Relaxed structures from a DFT study of (benzene)(1,3-cyclohexadiene)ruthenium adsorbed on Si(100)-(2×1), with one Cl on each dimer atom

They can include metastable forms and reference structures, such as a clean host or a free molecule. Learned potentials proposed many of the starting structures, and made any amorphous part.

A slab (C12Cl8H30RuSi56), relaxed in r2SCAN+rVV10 with the first 32 atoms held:
107
Lattice="10.8715 0 0 0 10.8715 0 0 0 32" pbc="T T F"
H 0.805 0.805 5.004
H 6.24 0.804 5
H 1.913 1.913 5.004
H 7.35 1.914 5
H 3.523 3.523 5.004
H 8.958 3.522 5
H 4.63 4.63 5.004
H 10.068 4.632 5
H 0.804 6.24 5
H 6.241 6.241 5.004
H 7.348 7.348 5.004
H 1.914 7.35 5
H 3.522 8.958 5
H 8.959 8.959 5.004
H 4.632 10.068 5
H 10.066 10.066 5.004
Si 0 0 5.927
Si 5.436 0 5.927
Si 2.718 2.718 5.927
Si 8.154 2.718 5.927
Si 0 5.436 5.927
Si 5.436 5.436 5.927
Si 2.718 8.154 5.927
Si 8.154 8.154 5.927
Si 4.077 1.359 7.286
Si 9.513 1.359 7.286
Si 1.359 4.077 7.286
Si 6.795 4.077 7.286
Si 4.077 6.795 7.286
Si 9.513 6.795 7.286
Si 1.359 9.513 7.286
Si 6.795 9.513 7.286
Si 8.132 0.022 8.643
Si 5.457 2.697 8.643
Si 10.85 2.74 8.642
Si 8.176 5.414 8.643
Si 2.697 5.457 8.643
Si 0.022 8.132 8.643
Si 5.414 8.175 8.642
Si 2.74 10.85 8.643
Si 1.36 1.36 9.922
Si 4.078 4.077 9.924
Si 6.795 6.795 9.922
Si 9.513 9.513 9.922
Si 6.795 1.36 10.077
Si 9.513 4.077 10.076
Si 1.359 6.795 10.077
Si 4.077 9.513 10.076
Si 0 0.002 11.242
Si 2.718 2.718 11.245
Si 5.438 5.436 11.245
Si 8.153 8.154 11.243
Si 5.436 0 11.473
Si 8.154 2.719 11.473
Si 0 5.435 11.473
Si 2.719 8.154 11.472
Si 9.578 1.294 12.724
Si 4.012 1.424 12.726
Si 1.424 4.011 12.725
Si 6.731 4.142 12.726
Si 4.143 6.729 12.724
Si 9.445 6.859 12.722
Si 6.86 9.448 12.724
Si 1.295 9.58 12.72
Si 2.212 0.506 13.934
Si 0.502 2.214 13.936
Si 4.933 3.221 13.936
Si 3.224 4.93 13.934
Si 7.65 5.94 13.94
Si 5.941 7.65 13.933
Si 10.368 8.659 13.926
Si 8.658 10.368 13.935
Cl 2.703 0.014 15.878
Cl 0.012 2.712 15.874
Cl 5.426 2.731 15.876
Cl 2.734 5.428 15.874
Cl 8.145 5.461 15.88
Cl 0.004 8.156 15.859
Cl 5.449 8.151 15.874
Cl 8.172 10.856 15.877
H 0.087 5.535 17.048
H 2.732 8.172 17.14
C 0.033 5.472 18.129
C 2.646 8.046 18.212
H 4.217 6.552 18.34
H 1.598 3.948 18.381
H 9.606 7.154 18.418
H 0.977 9.413 18.399
C 0.871 4.589 18.869
C 10.112 6.344 18.94
C 3.482 7.129 18.889
C 1.655 8.755 18.928
Ru 1.351 6.606 19.364
H 8.456 5.281 19.807
C 9.367 5.797 20.141
C 0.761 4.741 20.288
C 3.33 6.94 20.283
C 1.53 8.6 20.339
H 3.933 6.202 20.796
H 9.034 6.631 20.764
H 1.515 4.23 20.883
C 10.27 4.851 20.942
H 0.764 9.14 20.878
H 9.817 3.854 21.025
C 2.369 7.695 21.013
H 10.396 5.215 21.965
H 2.247 7.531 22.076

A slab (C12Cl8H30RuSi56), relaxed in r2SCAN+rVV10 with the first 32 atoms held:
107
Lattice="10.8715 0 0 0 10.8715 0 0 0 32" pbc="T T F"
H 0.805 0.805 5.004
H 6.24 0.804 5
H 1.913 1.913 5.004
H 7.35 1.914 5
H 3.523 3.523 5.004
H 8.958 3.522 5
H 4.63 4.63 5.004
H 10.068 4.632 5
H 0.804 6.24 5
H 6.241 6.241 5.004
H 7.348 7.348 5.004
H 1.914 7.35 5
H 3.522 8.958 5
H 8.959 8.959 5.004
H 4.632 10.068 5
H 10.066 10.066 5.004
Si 0 0 5.927
Si 5.436 0 5.927
Si 2.718 2.718 5.927
Si 8.154 2.718 5.927
Si 0 5.436 5.927
Si 5.436 5.436 5.927
Si 2.718 8.154 5.927
Si 8.154 8.154 5.927
Si 4.077 1.359 7.286
Si 9.513 1.359 7.286
Si 1.359 4.077 7.286
Si 6.795 4.077 7.286
Si 4.077 6.795 7.286
Si 9.513 6.795 7.286
Si 1.359 9.513 7.286
Si 6.795 9.513 7.286
Si 8.132 0.022 8.643
Si 5.457 2.697 8.643
Si 10.85 2.74 8.642
Si 8.176 5.414 8.642
Si 2.697 5.457 8.643
Si 0.022 8.132 8.643
Si 5.415 8.175 8.642
Si 2.74 10.85 8.642
Si 1.359 1.36 9.92
Si 4.077 4.077 9.924
Si 6.795 6.795 9.922
Si 9.512 9.512 9.922
Si 6.794 1.359 10.077
Si 9.512 4.077 10.076
Si 1.36 6.795 10.077
Si 4.078 9.513 10.075
Si 0.001 0.001 11.241
Si 2.716 2.718 11.244
Si 5.438 5.435 11.245
Si 8.153 8.154 11.244
Si 5.436 0 11.473
Si 8.153 2.718 11.473
Si 0 5.436 11.472
Si 2.72 8.155 11.472
Si 9.578 1.293 12.721
Si 4.01 1.424 12.723
Si 1.423 4.012 12.725
Si 6.73 4.142 12.726
Si 4.144 6.731 12.723
Si 9.447 6.859 12.723
Si 6.86 9.447 12.725
Si 1.296 9.581 12.72
Si 2.213 0.505 13.938
Si 0.501 2.214 13.935
Si 4.93 3.22 13.934
Si 3.224 4.932 13.932
Si 7.652 5.94 13.937
Si 5.941 7.649 13.938
Si 10.371 8.659 13.928
Si 8.66 10.366 13.934
Cl 2.704 0.012 15.877
Cl 5.411 2.723 15.872
Cl 10.859 2.706 15.871
Cl 2.735 5.428 15.872
Cl 8.148 5.443 15.877
Cl 5.449 8.141 15.877
Cl 0.005 8.164 15.864
Cl 8.175 10.861 15.873
H 10.777 5.364 17.093
H 8.07 2.785 17.267
H 6.686 4.393 18.165
C 0.019 5.48 18.162
H 7.351 1.586 18.323
C 7.853 2.564 18.316
H 9.398 7.034 18.326
H 1.469 3.872 18.352
H 9.914 1.843 18.621
C 6.946 3.645 18.918
C 0.915 4.637 18.881
C 10.12 6.428 18.859
C 9.158 2.478 19.079
H 5.995 3.211 19.257
Ru 9.783 4.432 19.791
C 7.641 4.327 20.078
C 1.075 4.783 20.277
C 10.237 6.54 20.271
H 7.149 5.227 20.442
C 9.162 2.527 20.509
H 1.76 4.138 20.814
H 9.602 7.232 20.809
C 0.282 5.723 20.978
H 9.819 1.93 21.131
C 8.329 3.543 21.059
H 8.319 3.758 22.122
H 0.362 5.808 22.054

A slab (C12Cl8H30RuSi56), relaxed in r2SCAN+rVV10 with the first 32 atoms held:
107
Lattice="10.8715 0 0 0 10.8715 0 0 0 32" pbc="T T F"
H 0.805 0.805 5.004
H 6.24 0.804 5
H 1.913 1.913 5.004
H 7.35 1.914 5
H 3.523 3.523 5.004
H 8.958 3.522 5
H 4.63 4.63 5.004
H 10.068 4.632 5
H 0.804 6.24 5
H 6.241 6.241 5.004
H 7.348 7.348 5.004
H 1.914 7.35 5
H 3.522 8.958 5
H 8.959 8.959 5.004
H 4.632 10.068 5
H 10.066 10.066 5.004
Si 0 0 5.927
Si 5.436 0 5.927
Si 2.718 2.718 5.927
Si 8.154 2.718 5.927
Si 0 5.436 5.927
Si 5.436 5.436 5.927
Si 2.718 8.154 5.927
Si 8.154 8.154 5.927
Si 4.077 1.359 7.286
Si 9.513 1.359 7.286
Si 1.359 4.077 7.286
Si 6.795 4.077 7.286
Si 4.077 6.795 7.286
Si 9.513 6.795 7.286
Si 1.359 9.513 7.286
Si 6.795 9.513 7.286
Si 8.132 0.023 8.642
Si 5.458 2.697 8.643
Si 10.85 2.739 8.642
Si 8.175 5.414 8.643
Si 2.697 5.458 8.642
Si 0.022 8.133 8.643
Si 5.414 8.175 8.642
Si 2.74 10.85 8.643
Si 1.358 1.359 9.922
Si 4.077 4.077 9.922
Si 6.795 6.795 9.923
Si 9.514 9.515 9.922
Si 6.796 1.36 10.076
Si 9.513 4.076 10.076
Si 1.36 6.795 10.076
Si 4.077 9.512 10.076
Si 0 0.001 11.246
Si 2.716 2.718 11.242
Si 5.436 5.436 11.245
Si 8.154 8.157 11.241
Si 5.436 0 11.471
Si 8.156 2.717 11.475
Si 0.001 5.435 11.471
Si 2.718 8.155 11.473
Si 9.58 1.294 12.729
Si 4.01 1.423 12.719
Si 1.423 4.01 12.724
Si 6.73 4.141 12.724
Si 4.141 6.73 12.725
Si 9.45 6.863 12.716
Si 6.862 9.451 12.723
Si 1.294 9.579 12.726
Si 2.216 0.504 13.937
Si 0.507 2.215 13.942
Si 4.93 3.218 13.93
Si 3.222 4.93 13.933
Si 7.652 5.945 13.923
Si 5.941 7.653 13.93
Si 10.368 8.656 13.935
Si 8.659 10.366 13.939
Cl 2.719 0.007 15.873
Cl 0.013 2.713 15.878
Cl 5.416 2.726 15.872
Cl 2.729 5.419 15.876
Cl 8.148 5.464 15.864
Cl 5.458 8.141 15.876
Cl 10.865 8.153 15.871
Cl 8.171 10.861 15.878
H 8.052 2.842 17.029
H 5.443 5.436 17.32
C 8.194 2.772 18.101
H 9.453 4.498 18.308
C 5.566 5.279 18.383
H 6.71 1.188 18.46
H 4.049 3.732 18.507
H 7.204 6.681 18.559
C 7.451 1.852 18.895
C 9.017 3.664 18.858
C 4.782 4.313 19.054
C 6.56 5.992 19.09
Ru 6.939 3.844 19.445
H 10.773 2.651 19.576
C 9.876 3.133 19.988
C 7.666 1.996 20.303
C 4.979 4.088 20.438
C 6.734 5.797 20.491
H 10.23 3.972 20.591
C 9.072 2.15 20.849
H 9.565 1.169 20.887
H 6.982 1.452 20.95
H 4.413 3.317 20.945
H 7.5 6.343 21.025
C 5.94 4.848 21.16
H 9.015 2.503 21.881
H 6.101 4.655 22.213

A slab (C12Cl8H30RuSi56), relaxed in r2SCAN+rVV10 with the first 32 atoms held:
107
Lattice="10.8715 0 0 0 10.8715 0 0 0 32" pbc="T T F"
H 0.805 0.805 5.004
H 6.24 0.804 5
H 1.913 1.913 5.004
H 7.35 1.914 5
H 3.523 3.523 5.004
H 8.958 3.522 5
H 4.63 4.63 5.004
H 10.068 4.632 5
H 0.804 6.24 5
H 6.241 6.241 5.004
H 7.348 7.348 5.004
H 1.914 7.35 5
H 3.522 8.958 5
H 8.959 8.959 5.004
H 4.632 10.068 5
H 10.066 10.066 5.004
Si 0 0 5.927
Si 5.436 0 5.927
Si 2.718 2.718 5.927
Si 8.154 2.718 5.927
Si 0 5.436 5.927
Si 5.436 5.436 5.927
Si 2.718 8.154 5.927
Si 8.154 8.154 5.927
Si 4.077 1.359 7.286
Si 9.513 1.359 7.286
Si 1.359 4.077 7.286
Si 6.795 4.077 7.286
Si 4.077 6.795 7.286
Si 9.513 6.795 7.286
Si 1.359 9.513 7.286
Si 6.795 9.513 7.286
Si 8.133 0.022 8.642
Si 5.458 2.697 8.643
Si 10.85 2.739 8.643
Si 8.175 5.414 8.643
Si 2.697 5.457 8.642
Si 0.022 8.133 8.643
Si 5.415 8.175 8.643
Si 2.74 10.85 8.643
Si 1.359 1.359 9.923
Si 4.077 4.077 9.923
Si 6.794 6.794 9.923
Si 9.514 9.515 9.922
Si 6.796 1.36 10.077
Si 9.512 4.076 10.077
Si 1.36 6.795 10.076
Si 4.077 9.513 10.076
Si 0.001 0.001 11.246
Si 2.718 2.719 11.244
Si 5.436 5.435 11.246
Si 8.154 8.156 11.24
Si 5.437 0 11.471
Si 8.156 2.716 11.476
Si 0.002 5.434 11.471
Si 2.718 8.154 11.473
Si 9.58 1.292 12.73
Si 4.011 1.423 12.722
Si 1.423 4.01 12.726
Si 6.73 4.14 12.726
Si 4.142 6.731 12.726
Si 9.45 6.863 12.716
Si 6.863 9.45 12.722
Si 1.295 9.578 12.725
Si 2.217 0.503 13.937
Si 0.507 2.214 13.943
Si 4.929 3.219 13.934
Si 3.222 4.931 13.934
Si 7.654 5.944 13.923
Si 5.943 7.652 13.931
Si 10.369 8.655 13.935
Si 8.659 10.364 13.938
Cl 2.72 0.005 15.872
Cl 0.014 2.707 15.88
Cl 5.406 2.738 15.88
Cl 2.737 5.418 15.879
Cl 8.154 5.46 15.862
Cl 5.46 8.14 15.877
Cl 10.867 8.152 15.87
Cl 8.166 10.856 15.876
H 8.053 2.822 17.002
H 5.497 5.455 17.355
C 8.202 2.725 18.071
H 9.519 4.404 18.305
H 6.67 1.184 18.41
C 5.638 5.29 18.414
H 4.079 3.787 18.565
H 7.317 6.647 18.562
C 9.06 3.574 18.84
C 7.434 1.815 18.853
C 4.839 4.345 19.099
C 6.665 5.972 19.103
Ru 6.991 3.812 19.442
H 10.775 2.469 19.519
C 9.908 2.987 19.951
C 7.66 1.926 20.262
C 5.06 4.107 20.476
C 6.862 5.767 20.5
H 10.309 3.799 20.562
H 9.53 1.031 20.841
C 9.071 2.028 20.807
H 6.96 1.393 20.902
H 4.485 3.349 20.992
H 7.653 6.289 21.02
C 6.056 4.838 21.183
H 9.024 2.378 21.841
H 6.229 4.635 22.232
